Relaxed crystal structures

TaC (Fm-3m), relaxed in LDA:
{"group": "Fm-3m", "cell": {"a": 4.414}, "sites": [["Ta", "4a", 0, 0, 0], ["C", "4b", 0.5, 0.5, 0.5]]}

Ta2C (P-3m1), relaxed in LDA:
{"group": "P-3m1", "cell": {"a": 3.076, "c": 4.891}, "sites": [["Ta", "2d", "1/3", "2/3", 0.2531], ["C", "1a", 0, 0, 0]]}
